Relaxed crystal structures

Y2Rh3Si5 (C2/c), relaxed in r2SCAN:
{"group": "C2/c", "cell": {"a": 11.082, "b": 11.755, "c": 5.67, "beta": 118.24}, "sites": [["Y", "8f", 0.2327, 0.1337, 0.2382], ["Rh", "4e", 0, 0.5021, 0.25], ["Rh", "8f", 0.1013, 0.1394, 0.6259], ["Si", "4e", 0, 0.0113, 0.25], ["Si", "4e", 0, 0.2755, 0.25], ["Si", "4e", 0, 0.7115, 0.25], ["Si", "8f", 0.1609, 0.3953, 0.1604]]}

CaYFe4Si4 (P4/mmm), relaxed in r2SCAN:
{"group": "P4/mmm", "cell": {"a": 3.869, "c": 10.468}, "sites": [["Y", "1a", 0, 0, 0], ["Ca", "1d", 0.5, 0.5, 0.5], ["Fe", "4i", 0, 0.5, 0.2482], ["Si", "2g", 0, 0, 0.3817], ["Si", "2h", 0.5, 0.5, 0.1147]]}

CaYFe4Si4 (P4/mmm), relaxed in PBEsol:
{"group": "P4/mmm", "cell": {"a": 3.901, "c": 9.647}, "sites": [["Y", "1a", 0, 0, 0], ["Ca", "1d", 0.5, 0.5, 0.5], ["Fe", "4i", 0, 0.5, 0.2467], ["Si", "2g", 0, 0, 0.3639], ["Si", "2h", 0.5, 0.5, 0.1311]]}

LuMgFe4Si4 (P4/mmm), relaxed in r2SCAN:
{"group": "P4/mmm", "cell": {"a": 3.757, "c": 10.358}, "sites": [["Lu", "1a", 0, 0, 0], ["Mg", "1d", 0.5, 0.5, 0.5], ["Fe", "4i", 0, 0.5, 0.2521], ["Si", "2g", 0, 0, 0.3887], ["Si", "2h", 0.5, 0.5, 0.1129]]}

SrLaFe4Si4 (P4/mmm), relaxed in r2SCAN:
{"group": "P4/mmm", "cell": {"a": 4.114, "c": 10.262}, "sites": [["La", "1a", 0, 0, 0], ["Sr", "1d", 0.5, 0.5, 0.5], ["Fe", "4i", 0, 0.5, 0.245], ["Si", "2g", 0, 0, 0.3585], ["Si", "2h", 0.5, 0.5, 0.1274]]}

Y2Fe4AlSi3 (Amm2), relaxed in r2SCAN:
{"group": "Amm2", "cell": {"a": 5.488, "b": 5.486, "c": 10.627}, "sites": [["Y", "2a", 0, 0, 0.0034], ["Y", "2b", 0.5, 0, 0.5], ["Fe", "8f", 0.2582, 0.2589, 0.246], ["Al", "2a", 0, 0, 0.3794], ["Si", "2a", 0, 0, 0.6124], ["Si", "2b", 0.5, 0, 0.8869], ["Si", "2b", 0.5, 0, 0.1133]]}

Y4MoFe7Si8 (C2), relaxed in r2SCAN:
{"group": "C2", "cell": {"a": 10.971, "b": 10.965, "c": 5.944, "beta": 117.41}, "sites": [["Y", "4c", 0.2501, 0.875, 0.4982], ["Y", "2b", 0, 0.1256, 0.5], ["Y", "2b", 0, 0.6242, 0.5], ["Mo", "2a", 0, -0.0004, 0], ["Fe", "2a", 0, 0.2556, 0], ["Fe", "2a", 0, 0.5, 0], ["Fe", "2a", 0, 0.744, 0], ["Fe", "4c", 0.2548, -0.0004, -0.0028], ["Fe", "4c", 0.2489, 0.2497, -0.004], ["Si", "4c", 0.1953, 0.1265, 0.271], ["Si", "4c", 0.941, 0.8714, 0.27], ["Si", "4c", 0.4438, 0.876, 0.274], ["Si", "4c", 0.1919, 0.6248, 0.2737]]}

Mn3FeSi6 (Pcc2), relaxed in r2SCAN:
{"group": "Pcc2", "cell": {"a": 5.327, "b": 5.561, "c": 8.349}, "sites": [["Mn", "2a", 0, 0, 0], ["Mn", "2b", 0, 0.5, 0.1368], ["Mn", "2c", 0.5, 0, 0.3979], ["Fe", "2d", 0.5, 0.5, 0.2668], ["Si", "4e", 0.1663, 0.3339, 0.3851], ["Si", "4e", 0.1981, 0.1603, 0.7271], ["Si", "4e", 0.348, 0.3168, 0.04]]}

Mn3FeSi6 (Pcc2), no spin, relaxed in r2SCAN:
{"group": "Pcc2", "cell": {"a": 5.218, "b": 5.541, "c": 8.323}, "sites": [["Mn", "2a", 0, 0, 0], ["Mn", "2b", 0, 0.5, 0.1391], ["Mn", "2c", 0.5, 0, 0.4092], ["Fe", "2d", 0.5, 0.5, 0.2664], ["Si", "4e", 0.1614, 0.3262, 0.3807], ["Si", "4e", 0.246, 0.1523, 0.7069], ["Si", "4e", 0.3412, 0.319, 0.0319]]}

Y4Fe6NiSi9 (C2), relaxed in r2SCAN:
{"group": "C2", "cell": {"a": 11.014, "b": 11.247, "c": 5.67, "beta": 119.05}, "sites": [["Y", "4c", 0.2533, 0.875, 0.5053], ["Y", "2b", 0, 0.1258, 0.5], ["Y", "2b", 0, 0.6219, 0.5], ["Si", "2a", 0, -0.0014, 0], ["Fe", "2a", 0, 0.2463, 0], ["Ni", "2a", 0, 0.499, 0], ["Fe", "2a", 0, 0.7528, 0], ["Fe", "4c", 0.2435, -0.0007, 0.0038], ["Fe", "4c", 0.2458, 0.2491, -0.0007], ["Si", "4c", 0.1972, 0.1276, 0.2698], ["Si", "4c", 0.9321, 0.8697, 0.2586], ["Si", "4c", 0.4359, 0.8782, 0.2467], ["Si", "4c", 0.1863, 0.6211, 0.2357]]}

La2Fe4AlSi3 (Amm2), relaxed in r2SCAN:
{"group": "Amm2", "cell": {"a": 5.815, "b": 5.827, "c": 10.526}, "sites": [["La", "2a", 0, 0, 0.002], ["La", "2b", 0.5, 0, 0.4923], ["Fe", "8f", 0.2772, 0.2786, 0.2408], ["Al", "2a", 0, 0, 0.348], ["Si", "2a", 0, 0, 0.6239], ["Si", "2b", 0.5, 0, 0.8877], ["Si", "2b", 0.5, 0, 0.1249]]}

La2Fe4AlSi3 (Amm2), no spin, relaxed in r2SCAN:
{"group": "Amm2", "cell": {"a": 5.805, "b": 5.805, "c": 9.887}, "sites": [["La", "2a", 0, 0, 0.002], ["La", "2b", 0.5, 0, 0.4972], ["Fe", "8f", 0.2567, 0.258, 0.2438], ["Al", "2a", 0, 0, 0.3509], ["Si", "2a", 0, 0, 0.6467], ["Si", "2b", 0.5, 0, 0.8481], ["Si", "2b", 0.5, 0, 0.1506]]}

Ca2Fe4Si3As (Amm2), relaxed in r2SCAN:
{"group": "Amm2", "cell": {"a": 5.52, "b": 5.593, "c": 10.535}, "sites": [["Ca", "2a", 0, 0, -0.0001], ["Ca", "2b", 0.5, 0, 0.5], ["Fe", "8f", 0.2702, 0.254, 0.2487], ["As", "2a", 0, 0, 0.3764], ["Si", "2a", 0, 0, 0.6328], ["Si", "2b", 0.5, 0, 0.8887], ["Si", "2b", 0.5, 0, 0.1124]]}

NaThFe4Si4 (P4/mmm), relaxed in r2SCAN:
{"group": "P4/mmm", "cell": {"a": 3.921, "c": 10.417}, "sites": [["Th", "1a", 0, 0, 0], ["Na", "1d", 0.5, 0.5, 0.5], ["Fe", "4i", 0, 0.5, 0.2528], ["Si", "2g", 0, 0, 0.3837], ["Si", "2h", 0.5, 0.5, 0.1218]]}

BaYFe4Si4 (P4/mmm), relaxed in r2SCAN:
{"group": "P4/mmm", "cell": {"a": 4.063, "c": 10.858}, "sites": [["Y", "1a", 0, 0, 0], ["Ba", "1d", 0.5, 0.5, 0.5], ["Fe", "4i", 0, 0.5, 0.216], ["Si", "2g", 0, 0, 0.3181], ["Si", "2h", 0.5, 0.5, 0.1159]]}

Sr2La2Fe8Ge3Si5 (P4mm), relaxed in r2SCAN:
{"group": "P4mm", "cell": {"a": 5.745, "c": 10.806}, "sites": [["La", "1a", 0, 0, 0], ["La", "1b", 0.5, 0.5, 0], ["Sr", "2c", 0.5, 0, 0.502], ["Fe", "4d", 0.2694, 0.2694, 0.2413], ["Fe", "4d", 0.2703, 0.2703, 0.7584], ["Ge", "1a", 0, 0, 0.3462], ["Ge", "1b", 0.5, 0.5, 0.3891], ["Ge", "1a", 0, 0, 0.6553], ["Si", "1b", 0.5, 0.5, 0.621], ["Si", "2c", 0.5, 0, 0.1196], ["Si", "2c", 0.5, 0, 0.88]]}
